Relaxed structures: InAs/In0.125Al0.875Sb on In0.125Al0.875Sb(001)

Each layer is strained to the substrate's lattice, and an alloy is one quasirandom cell.

A superlattice of the two layers (Al20As24In28Sb24), relaxed in r2SCAN:
96
Lattice="8.7823 0 0 0 8.7823 0 0 0 36.4433" pbc="T T T"
In 0.013 4.414 0.74
In 0.013 8.758 0.733
In 4.379 8.757 0.742
In 4.379 4.413 0.781
As 6.597 4.395 2.231
As 2.193 8.762 2.246
As 6.59 8.777 2.215
As 2.185 4.409 2.262
In 2.192 2.191 3.718
In 6.59 2.192 3.712
In 6.59 6.589 3.723
In 2.192 6.589 3.753
As 4.393 2.194 5.199
As 8.78 2.193 5.204
As 4.399 6.587 5.215
As 8.775 6.588 5.221
In 4.394 0.003 6.693
In 8.78 0.003 6.695
In 4.394 4.387 6.694
In 8.78 4.387 6.695
As 2.195 0.001 8.175
As 6.588 0.001 8.178
As 2.195 4.39 8.179
As 6.587 4.389 8.182
In 2.193 2.192 9.664
In 6.589 2.192 9.663
In 2.193 6.589 9.663
In 6.589 6.589 9.663
As 4.393 2.185 11.139
As 4.392 6.597 11.143
As 8.78 2.191 11.153
As 8.781 6.59 11.157
In 4.394 0.003 12.642
In 4.394 4.388 12.601
In 8.779 4.388 12.635
In 8.779 0.002 12.65
As 2.198 0.009 14.131
As 6.584 0.003 14.147
As 2.214 4.383 14.088
As 6.568 4.389 14.104
In 2.216 2.215 15.607
In 6.566 2.215 15.616
In 2.215 6.568 15.573
In 6.565 6.568 15.608
As 0.018 6.489 17.043
As 0.004 2.295 17.076
As 4.37 6.584 17.13
As 4.387 2.199 17.163
Al 0.02 4.406 18.407
Al 4.373 4.405 18.423
In 0.021 8.772 18.434
Al 4.37 8.769 18.413
Sb 6.591 4.478 19.897
Sb 2.194 4.393 19.98
Sb 6.494 8.699 19.981
Sb 2.288 0.001 20.064
Al 2.21 2.216 21.545
In 6.575 2.22 21.54
Al 2.209 6.569 21.546
Al 6.574 6.566 21.543
Sb 0.082 2.196 23.142
Sb 0 6.586 23.07
Sb 4.392 6.575 23.092
Sb 4.309 2.204 23.166
Al 0.012 4.406 24.634
Al 4.381 4.406 24.639
Al 0.011 8.767 24.634
Al 4.38 8.766 24.64
Sb 6.579 4.391 26.144
Sb 6.588 0 26.162
Sb 2.205 4.402 26.163
Sb 2.194 8.773 26.181
Al 2.21 2.207 27.691
Al 6.572 2.207 27.689
Al 2.209 6.577 27.688
Al 6.571 6.576 27.685
Sb 0 2.277 29.183
Sb 0.007 6.505 29.162
Sb 4.38 6.587 29.233
Sb 4.39 2.195 29.253
Al 0.017 4.404 30.78
Al 4.376 4.403 30.777
In 0.018 8.772 30.788
Al 4.374 8.771 30.779
Sb 2.199 4.393 32.344
Sb 6.586 4.475 32.268
Sb 2.284 0.001 32.428
Sb 6.498 8.699 32.353
Al 2.212 2.217 33.917
In 6.572 2.219 33.922
Al 2.211 6.568 33.917
Al 6.572 6.564 33.917
Sb -0.001 6.583 35.409
Sb 4.392 6.563 35.446
Sb 0.088 2.198 35.495
Sb 4.303 2.215 35.532
